Relaxed structures: Zn0.1875Cd0.8125Se/MgSe on Zn0.125Cd0.875Se(001)

Each layer is strained to the substrate's lattice, and an alloy is one quasirandom cell.

Bulk MgSe, strained in its (001) plane (MgSe), relaxed in r2SCAN+rVV10:
{"group": "C2", "cell": {"a": 5.729, "b": 6.057, "c": 4.169, "beta": 133.41}, "sites": [["Mg", "2a", 0, 0.125, 0], ["Se", "2b", 0, 0.875, 0.5]]}

A superlattice of the two layers (20 Cd, 24 Mg, 48 Se and 4 Zn atoms), relaxed in r2SCAN:
96
Lattice="8.5659 0 0 0 8.5659 0 0 0 35.1327" pbc="T T T"
Zn 0 0 0.719
Cd 0 4.283 0.676
Cd 4.283 0 0.764
Cd 4.283 4.283 0.753
Se 2.004 0 2.156
Se 6.561 0 2.156
Se 2.111 4.283 2.255
Se 6.455 4.283 2.255
Cd 2.054 2.114 3.758
Cd 6.512 2.114 3.758
Cd 2.054 6.452 3.758
Cd 6.512 6.452 3.758
Se 4.283 2.134 5.181
Se 4.283 6.432 5.181
Se 0 2.14 5.434
Se 0 6.425 5.434
Zn 0 0 6.726
Cd 4.283 0 6.717
Zn 0 4.283 6.737
Cd 4.283 4.283 6.718
Se 2.028 0 8.112
Se 6.538 0 8.112
Se 2.023 4.283 8.142
Se 6.543 4.283 8.142
Cd 2.07 2.125 9.681
Cd 6.496 2.125 9.681
Cd 2.07 6.441 9.681
Cd 6.496 6.441 9.681
Se 4.283 2.142 11.13
Se 4.283 6.424 11.13
Se 0 2.029 11.329
Se 0 6.537 11.329
Zn 0 0 12.735
Cd 4.283 0 12.686
Cd 0 4.283 12.73
Cd 4.283 4.283 12.679
Se 2.042 0 14.129
Se 6.524 0 14.129
Se 2.158 4.283 14.243
Se 6.408 4.283 14.243
Cd 2.127 2.107 15.738
Cd 6.439 2.107 15.738
Cd 2.127 6.459 15.738
Cd 6.439 6.459 15.738
Se 0 2.133 17.314
Se 4.283 2.119 17.28
Se 0 6.433 17.314
Se 4.283 6.447 17.28
Mg 0 0 18.734
Mg 4.283 0 18.718
Mg 0 4.283 18.715
Mg 4.283 4.283 18.675
Se 2.147 0 20.146
Se 6.419 0 20.146
Se 2.153 4.283 20.124
Se 6.413 4.283 20.124
Mg 2.146 2.147 21.561
Mg 6.42 2.147 21.561
Mg 2.146 6.419 21.561
Mg 6.42 6.419 21.561
Se 0 2.143 22.981
Se 4.283 2.143 22.99
Se 0 6.423 22.981
Se 4.283 6.423 22.99
Mg 0 0 24.408
Mg 4.283 0 24.413
Mg 0 4.283 24.408
Mg 4.283 4.283 24.413
Se 2.141 0 25.838
Se 6.425 0 25.838
Se 2.14 4.283 25.832
Se 6.425 4.283 25.832
Mg 2.144 2.145 27.26
Mg 6.422 2.145 27.26
Mg 2.144 6.421 27.26
Mg 6.422 6.421 27.26
Se 0 2.148 28.678
Se 4.283 2.156 28.69
Se 0 6.418 28.678
Se 4.283 6.41 28.69
Mg 0 0 30.09
Mg 4.283 0 30.093
Mg 0 4.283 30.112
Mg 4.283 4.283 30.145
Se 2.141 0 31.507
Se 6.425 0 31.507
Se 2.123 4.283 31.563
Se 6.443 4.283 31.563
Mg 2.122 2.117 32.961
Mg 6.444 2.117 32.961
Mg 2.122 6.449 32.961
Mg 6.444 6.449 32.961
Se 4.283 2.138 34.337
Se 4.283 6.427 34.337
Se 0 2.017 34.409
Se 0 6.549 34.409
